Relaxed crystal structures

La8Ge3Te4S (R-3m), relaxed in r2SCAN+rVV10:
{"group": "R-3m", "cell": {"a": 8.877, "c": 22.302}, "sites": [["La", "6c", 0, 0, 0.2421], ["La", "18h", 0.1656, 0.8344, 0.0923], ["Ge", "9d", 0.5, 0, 0.5], ["Te", "3a", 0, 0, 0], ["Te", "9e", 0.5, 0, 0], ["S", "3b", 0, 0, 0.5]]}

LiGeSbTe3 (P1), relaxed in r2SCANh:
{"group": "P1", "cell": {"a": 7.494, "b": 4.531, "c": 6.081, "alpha": 93.73, "beta": 114.85, "gamma": 70.92}, "sites": [["Li", "1a", 0, 0, 0], ["Ge", "1a", 0.6614, 0.666, 0.3207], ["Sb", "1a", 0.3302, 0.3426, 0.6538], ["Te", "1a", 0.9882, 0.9189, 0.5021], ["Te", "1a", 0.6666, 0.5871, 0.8633], ["Te", "1a", 0.3405, 0.2396, 0.1888]]}
